Relaxed structures: LiTiNO

In LiTiNO, every Ti atom was replaced by Zr or Hf. Each began in the structure of LiTiNO, and the atoms and the lattice relaxed within its symmetry.

LiTiNO (Pmmn), relaxed in OFR2 (VASP):
{"group": "Pmmn", "origin": 2, "cell": {"a": 2.955, "b": 4.059, "c": 6.001}, "sites": [["Li", "2a", 0.25, 0.25, 0.8849], ["N", "2b", 0.25, 0.75, 0.3962], ["O", "2b", 0.25, 0.75, 0.855], ["Ti", "2a", 0.25, 0.25, 0.3655]]}

LiZrNO (Pmmn), unstable to distortion according to a learned potential, relaxed in OFR2 (VASP):
{"group": "Pmmn", "origin": 2, "cell": {"a": 3.204, "b": 4.313, "c": 6.248}, "sites": [["Li", "2a", 0.25, 0.25, 0.8814], ["N", "2b", 0.25, 0.75, 0.3994], ["O", "2b", 0.25, 0.75, 0.868], ["Zr", "2a", 0.25, 0.25, 0.3549]]}

LiHfNO (Pmmn), unstable to distortion according to a learned potential, relaxed in OFR2 (VASP):
{"group": "Pmmn", "origin": 2, "cell": {"a": 3.16, "b": 4.275, "c": 6.213}, "sites": [["Hf", "2a", 0.25, 0.25, 0.3569], ["Li", "2a", 0.25, 0.25, 0.8804], ["N", "2b", 0.25, 0.75, 0.3977], ["O", "2b", 0.25, 0.75, 0.8645]]}

LiZrNO (Pmmn), held on the lattice of LiTiNO, relaxed in PBEsol (VASP):
{"group": "Pmmn", "origin": 2, "cell": {"a": 2.948, "b": 4.049, "c": 6.011}, "sites": [["Li", "2a", 0.25, 0.25, 0.8838], ["N", "2b", 0.25, 0.75, 0.395], ["O", "2b", 0.25, 0.75, 0.8939], ["Zr", "2a", 0.25, 0.25, 0.3436]]}

LiZrNO (Pmmn), held on the lattice of LiTiNO, relaxed in r2SCAN (VASP):
{"group": "Pmmn", "origin": 2, "cell": {"a": 2.964, "b": 4.067, "c": 6.027}, "sites": [["Li", "2a", 0.25, 0.25, 0.8861], ["N", "2b", 0.25, 0.75, 0.3951], ["O", "2b", 0.25, 0.75, 0.8939], ["Zr", "2a", 0.25, 0.25, 0.3432]]}

LiZrNO (Pmmn), held on the lattice of LiTiNO, relaxed in OFR2 (VASP):
{"group": "Pmmn", "origin": 2, "cell": {"a": 2.954, "b": 4.059, "c": 6.008}, "sites": [["Li", "2a", 0.25, 0.25, 0.884], ["N", "2b", 0.25, 0.75, 0.3938], ["O", "2b", 0.25, 0.75, 0.8943], ["Zr", "2a", 0.25, 0.25, 0.3433]]}
